Relaxed structures from a DFT study of interstitial O at the 1/2⟨110⟩ edge dislocation in Ni (Fm-3m)

They can include metastable forms and reference structures, such as a clean host or a free molecule. Learned potentials proposed many of the starting structures, and made any amorphous part.

The defect in the dipole's cell (Ni744O, net moment 478.2 μB), relaxed in RPBE with the first 500 atoms held:
745
Lattice="39.1815 0 0 0.065 24.6281 2.177 0 0 8.7077" pbc="T T T"
Ni 5.108 1.244 0.644
Ni 7.734 1.296 0.631
Ni 10.379 1.299 0.629
Ni 13.014 1.258 0.639
Ni 28.683 6.847 0.636
Ni 23.668 6.92 0.636
Ni 26.174 6.865 0.636
Ni 31.193 6.863 0.636
Ni 33.701 6.915 0.635
Ni 21.172 7.009 0.636
Ni 36.202 7.001 0.634
Ni 18.698 7.128 0.649
Ni 38.684 7.111 0.64
Ni 20.858 0.911 0.698
Ni 18.248 1.038 0.679
Ni 2.495 1.144 0.663
Ni 15.633 1.165 0.658
Ni 1.95 7.242 0.672
Ni 16.267 7.271 0.694
Ni 4.35 7.377 0.751
Ni 13.881 7.39 0.792
Ni 6.726 7.414 0.866
Ni 9.112 7.386 0.933
Ni 11.504 7.396 0.901
Ni 17.029 3.124 1.344
Ni 3.725 3.226 1.322
Ni 14.4 3.247 1.309
Ni 6.372 3.305 1.284
Ni 9.052 3.316 1.261
Ni 11.738 3.307 1.273
Ni 22.227 2.881 1.39
Ni 19.637 2.994 1.37
Ni 1.107 3.103 1.352
Ni 24.971 8.947 1.364
Ni 27.45 8.913 1.356
Ni 29.931 8.911 1.356
Ni 32.411 8.943 1.363
Ni 22.498 9.021 1.375
Ni 34.887 9.013 1.372
Ni 20.04 9.131 1.393
Ni 37.35 9.117 1.386
Ni 0.614 9.246 1.412
Ni 17.6 9.268 1.424
Ni 22.64 15.215 1.405
Ni 20.211 15.354 1.45
Ni 3.046 9.382 1.454
Ni 15.171 9.404 1.471
Ni 5.475 9.473 1.51
Ni 12.743 9.474 1.529
Ni 17.768 15.489 1.479
Ni 2.919 15.581 1.495
Ni 15.308 15.595 1.495
Ni 5.393 15.655 1.505
Ni 7.874 15.692 1.512
Ni 10.355 15.694 1.513
Ni 12.835 15.663 1.506
Ni 7.901 9.487 1.557
Ni 10.321 9.48 1.565
Ni 7.706 5.32 1.839
Ni 10.4 5.315 1.826
Ni 4.979 5.29 1.928
Ni 13.115 5.297 1.888
Ni 18.449 5.08 2.047
Ni 2.304 5.186 2.016
Ni 15.824 5.208 1.991
Ni 23.583 4.872 2.093
Ni 21.026 4.964 2.076
Ni 36.318 4.956 2.081
Ni 38.884 5.065 2.058
Ni 23.775 11.042 2.103
Ni 26.235 10.99 2.083
Ni 28.695 10.974 2.074
Ni 21.322 11.14 2.126
Ni 36.073 11.129 2.122
Ni 38.519 11.255 2.146
Ni 6.521 23.87 2.143
Ni 9.123 23.899 2.14
Ni 11.729 23.88 2.143
Ni 18.88 11.273 2.152
Ni 1.777 11.389 2.175
Ni 16.441 11.41 2.183
Ni 4.22 11.498 2.208
Ni 13.998 11.509 2.219
Ni 6.668 11.551 2.242
Ni 21.547 17.353 2.184
Ni 19.109 17.493 2.223
Ni 16.632 17.608 2.233
Ni 4.101 17.68 2.233
Ni 6.608 17.737 2.232
Ni 11.627 17.743 2.233
Ni 14.134 17.693 2.233
Ni 9.118 17.758 2.233
Ni 19.539 23.582 2.188
Ni 16.931 23.709 2.169
Ni 3.924 23.797 2.155
Ni 14.329 23.814 2.152
Ni 9.111 11.559 2.261
Ni 11.552 11.55 2.251
Ni 1.19 1.083 2.85
Ni 16.941 1.103 2.846
Ni 3.801 1.199 2.83
Ni 14.324 1.217 2.825
Ni 6.419 1.277 2.813
Ni 9.055 1.302 2.806
Ni 11.7 1.285 2.81
Ni 29.938 6.85 2.813
Ni 24.92 6.888 2.813
Ni 27.428 6.852 2.813
Ni 32.447 6.885 2.813
Ni 22.418 6.961 2.812
Ni 34.953 6.954 2.812
Ni 19.931 7.065 2.817
Ni 37.446 7.053 2.812
Ni 0.732 7.174 2.829
Ni 17.476 7.196 2.843
Ni 22.589 13.151 2.85
Ni 22.16 0.853 2.884
Ni 19.554 0.973 2.865
Ni 3.156 7.313 2.882
Ni 15.07 7.342 2.914
Ni 20.15 13.279 2.883
Ni 0.512 13.399 2.909
Ni 17.709 13.417 2.911
Ni 2.961 13.516 2.931
Ni 15.26 13.531 2.935
Ni 5.305 19.762 2.947
Ni 7.85 19.805 2.942
Ni 10.393 19.809 2.942
Ni 12.938 19.773 2.947
Ni 5.539 7.412 2.986
Ni 12.693 7.405 3.028
Ni 5.42 13.593 2.951
Ni 7.882 13.627 2.967
Ni 10.342 13.628 2.97
Ni 12.802 13.6 2.956
Ni 20.642 19.477 3.014
Ni 18.051 19.599 2.978
Ni 2.755 19.685 2.958
Ni 15.489 19.701 2.958
Ni 7.917 7.398 3.088
Ni 10.31 7.385 3.107
Ni 7.709 3.316 3.446
Ni 10.396 3.313 3.439
Ni 38.988 3.041 3.541
Ni 18.335 3.058 3.535
Ni 2.413 3.166 3.515
Ni 15.718 3.189 3.505
Ni 5.044 3.275 3.48
Ni 13.074 3.287 3.467
Ni 26.21 8.926 3.536
Ni 28.69 8.908 3.532
Ni 31.171 8.923 3.536
Ni 23.733 8.979 3.546
Ni 33.65 8.973 3.544
Ni 23.518 2.835 3.574
Ni 20.934 2.935 3.558
Ni 21.267 9.072 3.56
Ni 36.121 9.061 3.555
Ni 18.818 9.197 3.583
Ni 38.576 9.179 3.574
Ni 1.832 9.315 3.608
Ni 16.385 9.34 3.623
Ni 21.427 15.282 3.606
Ni 18.992 15.424 3.644
Ni 3.975 21.765 3.647
Ni 6.55 21.832 3.638
Ni 11.697 21.841 3.638
Ni 14.274 21.78 3.647
Ni 9.123 21.859 3.636
Ni 4.26 9.437 3.658
Ni 13.957 9.45 3.677
Ni 6.689 9.487 3.714
Ni 9.111 9.482 3.743
Ni 11.531 9.481 3.729
Ni 1.686 15.53 3.666
Ni 16.54 15.546 3.665
Ni 4.155 15.623 3.677
Ni 14.072 15.634 3.678
Ni 6.633 15.678 3.686
Ni 9.115 15.697 3.69
Ni 11.595 15.683 3.687
Ni 19.453 21.563 3.685
Ni 16.857 21.684 3.663
Ni 9.055 5.318 4.001
Ni 11.751 5.312 4.023
Ni 6.346 5.315 4.052
Ni 14.48 5.262 4.12
Ni 19.742 5.019 4.241
Ni 37.598 5.008 4.248
Ni 0.997 5.125 4.218
Ni 17.145 5.144 4.201
Ni 3.63 5.245 4.156
Ni 24.858 4.838 4.275
Ni 22.306 4.915 4.263
Ni 25.005 11.011 4.269
Ni 27.465 10.979 4.253
Ni 22.548 11.086 4.291
Ni 34.847 11.077 4.288
Ni 20.1 11.204 4.315
Ni 37.297 11.19 4.31
Ni 0.557 11.322 4.337
Ni 17.661 11.343 4.344
Ni 2.625 23.747 4.339
Ni 5.222 23.839 4.325
Ni 15.63 23.765 4.337
Ni 7.821 23.89 4.318
Ni 10.426 23.895 4.318
Ni 13.029 23.852 4.323
Ni 2.998 11.449 4.368
Ni 5.444 11.532 4.402
Ni 12.774 11.536 4.413
Ni 15.22 11.467 4.377
Ni 7.89 11.559 4.431
Ni 10.331 11.557 4.436
Ni 20.335 17.426 4.386
Ni 2.849 17.64 4.411
Ni 17.874 17.554 4.407
Ni 5.354 17.713 4.409
Ni 12.881 17.723 4.41
Ni 15.385 17.654 4.41
Ni 7.863 17.752 4.409
Ni 10.373 17.755 4.41
Ni 20.846 23.517 4.375
Ni 18.234 23.647 4.355
Ni 18.248 1.038 5.032
Ni 2.495 1.144 5.017
Ni 5.109 1.244 4.998
Ni 15.633 1.165 5.012
Ni 7.734 1.296 4.985
Ni 10.379 1.299 4.983
Ni 13.014 1.258 4.993
Ni 28.683 6.847 4.99
Ni 23.668 6.92 4.989
Ni 26.174 6.865 4.99
Ni 31.193 6.863 4.99
Ni 33.701 6.915 4.989
Ni 21.172 7.009 4.99
Ni 36.202 7.001 4.988
Ni 18.698 7.128 5.003
Ni 38.684 7.111 4.994
Ni 1.95 7.242 5.026
Ni 16.267 7.271 5.048
Ni 23.811 13.104 5.009
Ni 21.369 13.211 5.044
Ni 20.858 0.911 5.052
Ni 4.35 7.376 5.105
Ni 13.881 7.39 5.146
Ni 18.93 13.349 5.075
Ni 38.473 13.333 5.073
Ni 1.735 13.461 5.097
Ni 16.486 13.479 5.1
Ni 4.189 13.56 5.118
Ni 6.651 13.615 5.137
Ni 9.112 13.63 5.148
Ni 11.572 13.618 5.142
Ni 14.032 13.571 5.123
Ni 4.031 19.727 5.128
Ni 14.212 19.741 5.128
Ni 16.768 19.653 5.144
Ni 6.578 19.788 5.12
Ni 9.122 19.812 5.119
Ni 11.665 19.796 5.121
Ni 6.726 7.414 5.22
Ni 19.341 19.54 5.171
Ni 9.112 7.386 5.287
Ni 11.504 7.395 5.255
Ni 6.372 3.305 5.638
Ni 9.051 3.316 5.615
Ni 11.738 3.307 5.626
Ni 22.227 2.881 5.744
Ni 19.637 2.994 5.724
Ni 1.107 3.103 5.706
Ni 17.029 3.124 5.698
Ni 3.725 3.226 5.675
Ni 14.4 3.247 5.663
Ni 24.971 8.947 5.717
Ni 27.45 8.913 5.71
Ni 29.931 8.911 5.71
Ni 32.411 8.943 5.716
Ni 22.498 9.021 5.729
Ni 34.887 9.013 5.726
Ni 20.04 9.131 5.746
Ni 37.35 9.117 5.739
Ni 0.614 9.246 5.765
Ni 17.6 9.268 5.778
Ni 3.046 9.382 5.808
Ni 15.171 9.404 5.825
Ni 22.64 15.215 5.758
Ni 20.211 15.354 5.804
Ni 17.768 15.489 5.833
Ni 2.919 15.581 5.849
Ni 15.308 15.595 5.849
Ni 18.153 21.625 5.85
Ni 2.686 21.719 5.832
Ni 15.564 21.736 5.831
Ni 5.263 21.803 5.819
Ni 12.985 21.815 5.818
Ni 7.837 21.851 5.813
Ni 10.41 21.855 5.814
Ni 5.475 9.473 5.864
Ni 7.901 9.487 5.911
Ni 10.321 9.48 5.919
Ni 12.743 9.474 5.883
Ni 5.393 15.655 5.858
Ni 7.874 15.692 5.866
Ni 10.355 15.694 5.867
Ni 12.835 15.663 5.86
Ni 20.758 21.497 5.875
Ni 7.706 5.32 6.193
Ni 10.4 5.315 6.18
Ni 13.115 5.297 6.241
Ni 15.824 5.208 6.345
Ni 4.98 5.29 6.282
Ni 23.583 4.872 6.447
Ni 21.026 4.964 6.43
Ni 36.318 4.956 6.435
Ni 18.449 5.08 6.401
Ni 38.884 5.065 6.412
Ni 2.304 5.186 6.37
Ni 26.235 10.99 6.437
Ni 28.695 10.974 6.428
Ni 23.775 11.042 6.457
Ni 21.322 11.14 6.479
Ni 36.073 11.129 6.476
Ni 18.88 11.273 6.506
Ni 38.519 11.255 6.5
Ni 1.777 11.389 6.529
Ni 16.441 11.41 6.537
Ni 21.547 17.353 6.537
Ni 19.539 23.582 6.542
Ni 16.931 23.709 6.523
Ni 3.924 23.797 6.508
Ni 14.329 23.814 6.506
Ni 6.521 23.87 6.497
Ni 9.123 23.899 6.494
Ni 11.729 23.88 6.496
Ni 4.22 11.498 6.562
Ni 13.998 11.509 6.572
Ni 6.668 11.551 6.596
Ni 9.111 11.559 6.614
Ni 11.552 11.55 6.605
Ni 19.109 17.493 6.577
Ni 16.632 17.608 6.587
Ni 4.101 17.68 6.587
Ni 6.608 17.737 6.586
Ni 11.627 17.743 6.587
Ni 14.134 17.693 6.587
Ni 9.118 17.758 6.587
Ni 22.16 0.853 7.238
Ni 19.554 0.973 7.219
Ni 1.19 1.083 7.204
Ni 16.941 1.103 7.2
Ni 3.801 1.199 7.184
Ni 14.324 1.217 7.179
Ni 6.419 1.277 7.167
Ni 9.056 1.302 7.16
Ni 11.699 1.285 7.164
Ni 29.938 6.85 7.167
Ni 24.92 6.888 7.167
Ni 27.428 6.852 7.167
Ni 32.447 6.885 7.167
Ni 22.418 6.961 7.166
Ni 34.953 6.954 7.166
Ni 19.931 7.065 7.171
Ni 37.446 7.053 7.167
Ni 0.732 7.174 7.183
Ni 17.476 7.196 7.197
Ni 3.156 7.313 7.236
Ni 22.589 13.151 7.204
Ni 20.15 13.279 7.237
Ni 15.07 7.342 7.268
Ni 5.539 7.412 7.34
Ni 0.512 13.399 7.263
Ni 17.709 13.417 7.265
Ni 2.961 13.516 7.285
Ni 15.26 13.531 7.289
Ni 5.42 13.593 7.305
Ni 7.882 13.627 7.321
Ni 10.342 13.628 7.324
Ni 12.802 13.6 7.31
Ni 18.051 19.599 7.332
Ni 2.755 19.685 7.312
Ni 15.489 19.701 7.312
Ni 5.305 19.762 7.3
Ni 7.85 19.805 7.296
Ni 10.393 19.809 7.296
Ni 12.938 19.773 7.301
Ni 7.917 7.398 7.442
Ni 12.694 7.405 7.382
Ni 20.642 19.477 7.368
Ni 10.31 7.385 7.461
Ni 5.044 3.275 7.834
Ni 7.709 3.316 7.8
Ni 10.396 3.314 7.793
Ni 13.074 3.287 7.821
Ni 23.518 2.835 7.928
Ni 20.934 2.935 7.912
Ni 38.988 3.041 7.895
Ni 18.335 3.058 7.889
Ni 2.413 3.167 7.869
Ni 15.718 3.19 7.859
Ni 26.21 8.926 7.89
Ni 28.69 8.908 7.886
Ni 31.171 8.923 7.89
Ni 23.733 8.979 7.9
Ni 33.65 8.973 7.898
Ni 21.267 9.072 7.914
Ni 36.121 9.061 7.909
Ni 18.818 9.197 7.937
Ni 38.576 9.179 7.928
Ni 1.832 9.315 7.962
Ni 16.385 9.34 7.977
Ni 4.26 9.437 8.012
Ni 13.957 9.45 8.031
Ni 21.427 15.282 7.961
Ni 18.992 15.424 7.998
Ni 1.686 15.53 8.02
Ni 16.54 15.546 8.019
Ni 4.155 15.623 8.031
Ni 14.072 15.634 8.032
Ni 6.633 15.678 8.04
Ni 9.115 15.697 8.045
Ni 11.595 15.683 8.042
Ni 19.453 21.563 8.038
Ni 16.857 21.684 8.016
Ni 3.975 21.765 8.001
Ni 6.55 21.832 7.992
Ni 11.697 21.841 7.992
Ni 14.274 21.78 8.001
Ni 9.123 21.859 7.99
Ni 6.689 9.487 8.068
Ni 9.111 9.482 8.098
Ni 11.531 9.481 8.083
Ni 6.346 5.315 8.406
Ni 9.054 5.318 8.355
Ni 11.751 5.312 8.377
Ni 3.63 5.245 8.51
Ni 14.48 5.262 8.474
Ni 24.858 4.838 8.629
Ni 22.306 4.915 8.617
Ni 19.742 5.019 8.595
Ni 37.598 5.008 8.602
Ni 0.997 5.125 8.572
Ni 17.145 5.144 8.556
Ni 25.005 11.011 8.623
Ni 27.465 10.979 8.608
Ni 22.548 11.086 8.645
Ni 34.847 11.077 8.642
Ni 20.1 11.204 8.669
Ni 37.297 11.19 8.664
Ni 0.557 11.322 8.691
Ni 17.661 11.343 8.698
Ni 2.998 11.449 8.722
Ni 15.22 11.467 8.731
Ni 20.335 17.426 8.74
Ni 20.846 23.517 8.729
Ni 18.234 23.647 8.709
Ni 2.625 23.747 8.694
Ni 5.222 23.839 8.679
Ni 15.63 23.765 8.691
Ni 7.821 23.89 8.672
Ni 10.426 23.895 8.672
Ni 13.029 23.852 8.677
Ni 5.444 11.532 8.757
Ni 12.774 11.536 8.767
Ni 7.89 11.559 8.785
Ni 10.331 11.557 8.79
Ni 2.85 17.64 8.765
Ni 17.874 17.554 8.761
Ni 5.354 17.713 8.763
Ni 12.881 17.723 8.764
Ni 15.385 17.654 8.764
Ni 7.863 17.752 8.763
Ni 10.373 17.755 8.764
Ni 23.811 13.104 9.363
Ni 21.369 13.211 9.398
Ni 18.93 13.349 9.429
Ni 38.473 13.333 9.427
Ni 1.735 13.461 9.452
Ni 16.486 13.479 9.454
Ni 4.189 13.56 9.472
Ni 6.651 13.615 9.491
Ni 9.112 13.63 9.502
Ni 11.572 13.618 9.496
Ni 14.032 13.571 9.477
Ni 19.341 19.54 9.525
Ni 4.031 19.727 9.482
Ni 14.212 19.741 9.482
Ni 16.768 19.653 9.498
Ni 6.578 19.788 9.475
Ni 9.121 19.812 9.473
Ni 11.665 19.796 9.475
Ni 20.758 21.497 10.229
Ni 18.153 21.625 10.204
Ni 2.686 21.719 10.186
Ni 15.564 21.736 10.185
Ni 5.263 21.803 10.173
Ni 12.985 21.815 10.173
Ni 7.837 21.851 10.168
Ni 10.41 21.855 10.168
Ni 26.043 0.742 0.725
Ni 28.658 0.702 0.71
Ni 31.266 0.725 0.69
Ni 23.451 0.808 0.716
Ni 33.87 0.8 0.694
Ni 36.475 0.91 0.693
Ni 39.074 1.026 0.681
Ni 29.956 2.746 1.395
Ni 24.803 2.803 1.403
Ni 27.382 2.752 1.401
Ni 32.527 2.792 1.389
Ni 35.105 2.877 1.382
Ni 37.693 2.986 1.373
Ni 25.066 15.128 1.352
Ni 32.334 15.093 1.383
Ni 34.763 15.207 1.419
Ni 37.194 15.344 1.457
Ni 0.457 15.471 1.481
Ni 28.696 17.207 1.943
Ni 26.312 17.189 1.995
Ni 31.084 17.199 2.012
Ni 26.132 4.814 2.099
Ni 28.676 4.792 2.098
Ni 31.218 4.81 2.096
Ni 33.763 4.868 2.09
Ni 31.156 10.979 2.088
Ni 33.619 11.03 2.104
Ni 23.939 17.221 2.103
Ni 33.461 17.194 2.14
Ni 35.859 17.352 2.199
Ni 38.307 17.477 2.224
Ni 1.605 17.589 2.232
Ni 27.352 23.325 2.246
Ni 30.025 23.293 2.191
Ni 32.702 23.349 2.177
Ni 24.746 23.365 2.23
Ni 22.144 23.459 2.21
Ni 35.328 23.464 2.198
Ni 37.924 23.579 2.186
Ni 1.333 23.694 2.171
Ni 27.476 13.041 2.79
Ni 29.918 13.037 2.794
Ni 25.032 13.07 2.815
Ni 32.366 13.052 2.83
Ni 27.357 0.709 2.892
Ni 29.967 0.702 2.878
Ni 24.752 0.766 2.897
Ni 32.566 0.756 2.87
Ni 35.168 0.849 2.869
Ni 37.771 0.966 2.863
Ni 34.812 13.141 2.856
Ni 37.252 13.268 2.884
Ni 34.25 19.341 3.027
Ni 36.844 19.467 2.985
Ni 0.217 19.582 2.967
Ni 23.267 19.354 3.076
Ni 25.965 19.285 3.175
Ni 28.663 19.274 3.229
Ni 31.443 19.294 3.201
Ni 26.276 15.113 3.505
Ni 28.695 15.105 3.484
Ni 31.118 15.102 3.517
Ni 28.669 2.743 3.574
Ni 26.095 2.77 3.578
Ni 31.241 2.764 3.57
Ni 33.815 2.831 3.562
Ni 36.396 2.928 3.554
Ni 33.549 15.148 3.577
Ni 23.852 15.162 3.556
Ni 35.975 15.28 3.617
Ni 38.414 15.409 3.648
Ni 24.675 21.329 3.749
Ni 30.013 21.274 3.71
Ni 32.824 21.315 3.656
Ni 22.056 21.434 3.713
Ni 35.432 21.434 3.692
Ni 38.013 21.555 3.676
Ni 1.406 21.668 3.661
Ni 27.316 21.287 3.788
Ni 27.499 17.195 4.134
Ni 29.885 17.182 4.132
Ni 25.125 17.19 4.225
Ni 32.26 17.174 4.248
Ni 27.404 4.798 4.275
Ni 29.946 4.796 4.274
Ni 32.489 4.835 4.27
Ni 35.039 4.91 4.262
Ni 29.925 10.969 4.255
Ni 32.389 10.997 4.273
Ni 22.748 17.281 4.326
Ni 31.37 23.328 4.331
Ni 34.645 17.284 4.355
Ni 37.077 17.416 4.392
Ni 0.362 17.535 4.406
Ni 26.058 23.331 4.414
Ni 28.711 23.291 4.392
Ni 23.448 23.405 4.397
Ni 34.002 23.397 4.363
Ni 36.621 23.518 4.367
Ni 39.218 23.636 4.355
Ni 33.872 0.805 5.05
Ni 36.472 0.909 5.043
Ni 39.073 1.026 5.034
Ni 28.693 13.028 4.963
Ni 31.141 13.032 4.984
Ni 26.253 13.05 4.978
Ni 33.592 13.088 5.019
Ni 36.033 13.204 5.046
Ni 26.052 0.734 5.071
Ni 28.655 0.707 5.066
Ni 31.265 0.718 5.054
Ni 23.454 0.806 5.068
Ni 1.491 19.635 5.138
Ni 32.972 19.285 5.205
Ni 21.942 19.412 5.215
Ni 35.565 19.408 5.176
Ni 38.127 19.525 5.151
Ni 24.609 19.309 5.301
Ni 30.017 19.24 5.375
Ni 27.315 19.273 5.381
Ni 29.955 2.75 5.748
Ni 32.527 2.794 5.742
Ni 35.106 2.879 5.736
Ni 37.692 2.985 5.725
Ni 25.065 15.128 5.707
Ni 27.485 15.107 5.666
Ni 29.895 15.073 5.665
Ni 32.336 15.098 5.719
Ni 31.457 21.304 5.668
Ni 24.806 2.8 5.754
Ni 27.381 2.755 5.754
Ni 34.761 15.213 5.775
Ni 37.192 15.345 5.811
Ni 0.457 15.471 5.835
Ni 0.121 21.613 5.845
Ni 25.991 21.298 5.943
Ni 28.655 21.272 5.927
Ni 23.362 21.375 5.906
Ni 34.144 21.377 5.856
Ni 36.729 21.497 5.861
Ni 31.055 17.088 6.34
Ni 28.692 17.2 6.296
Ni 31.218 4.812 6.449
Ni 33.763 4.869 6.444
Ni 31.156 10.977 6.441
Ni 26.311 17.187 6.351
Ni 26.131 4.816 6.452
Ni 28.675 4.793 6.452
Ni 33.619 11.029 6.458
Ni 23.938 17.222 6.457
Ni 33.432 17.218 6.494
Ni 32.707 23.371 6.537
Ni 35.318 23.459 6.545
Ni 37.922 23.578 6.537
Ni 1.334 23.694 6.525
Ni 35.852 17.352 6.553
Ni 38.305 17.477 6.578
Ni 1.604 17.588 6.586
Ni 27.381 23.305 6.581
Ni 30.018 23.31 6.553
Ni 24.752 23.361 6.581
Ni 22.145 23.459 6.563
Ni 27.477 13.043 7.146
Ni 29.917 13.028 7.15
Ni 29.957 0.711 7.235
Ni 32.572 0.76 7.226
Ni 35.181 0.863 7.229
Ni 37.774 0.969 7.218
Ni 32.366 13.049 7.179
Ni 25.032 13.07 7.17
Ni 34.814 13.139 7.208
Ni 37.253 13.267 7.237
Ni 27.335 0.735 7.257
Ni 24.748 0.77 7.251
Ni 36.852 19.468 7.341
Ni 0.219 19.582 7.321
Ni 34.288 19.339 7.374
Ni 23.266 19.354 7.43
O 31.349 20.842 7.44
Ni 31.644 19.049 7.469
Ni 25.956 19.285 7.528
Ni 28.618 19.263 7.569
Ni 28.701 15.115 7.84
Ni 28.668 2.748 7.93
Ni 26.088 2.78 7.936
Ni 31.241 2.768 7.921
Ni 33.815 2.833 7.917
Ni 36.4 2.933 7.911
Ni 26.279 15.113 7.859
Ni 31.117 15.079 7.872
Ni 33.553 15.134 7.925
Ni 23.852 15.162 7.91
Ni 35.978 15.277 7.97
Ni 38.414 15.41 8.001
Ni 35.456 21.441 8.046
Ni 38.025 21.556 8.03
Ni 1.409 21.669 8.015
Ni 24.666 21.33 8.102
Ni 27.288 21.294 8.133
Ni 22.053 21.434 8.067
Ni 32.968 21.361 8.144
Ni 29.784 21.335 8.248
Ni 27.505 17.194 8.492
Ni 29.901 17.222 8.49
Ni 27.404 4.8 8.631
Ni 29.947 4.797 8.629
Ni 32.49 4.836 8.624
Ni 35.039 4.91 8.617
Ni 29.924 10.97 8.611
Ni 32.387 10.998 8.627
Ni 32.282 17.092 8.64
Ni 25.126 17.189 8.579
Ni 22.748 17.281 8.68
Ni 34.65 17.28 8.703
Ni 37.076 17.417 8.746
Ni 34.047 23.431 8.737
Ni 36.632 23.523 8.72
Ni 39.22 23.637 8.709
Ni 0.362 17.535 8.76
Ni 26.045 23.338 8.764
Ni 28.637 23.35 8.78
Ni 31.364 23.34 8.753
Ni 23.446 23.405 8.75
Ni 28.699 13.042 9.32
Ni 31.14 13.036 9.342
Ni 26.256 13.052 9.332
Ni 33.59 13.085 9.373
Ni 36.033 13.202 9.4
Ni 35.542 19.409 9.536
Ni 38.123 19.526 9.506
Ni 1.489 19.635 9.492
Ni 21.942 19.412 9.569
Ni 24.611 19.31 9.658
Ni 27.318 19.278 9.74
Ni 32.863 19.267 9.675
Ni 30.012 19.282 9.789
Ni 27.49 15.112 10.021
Ni 29.911 15.117 10.026
Ni 34.153 21.372 10.25
Ni 36.729 21.496 10.215
Ni 0.12 21.613 10.2
Ni 25.987 21.303 10.3
Ni 31.418 21.285 10.309
Ni 23.362 21.376 10.261
Ni 28.604 21.293 10.353
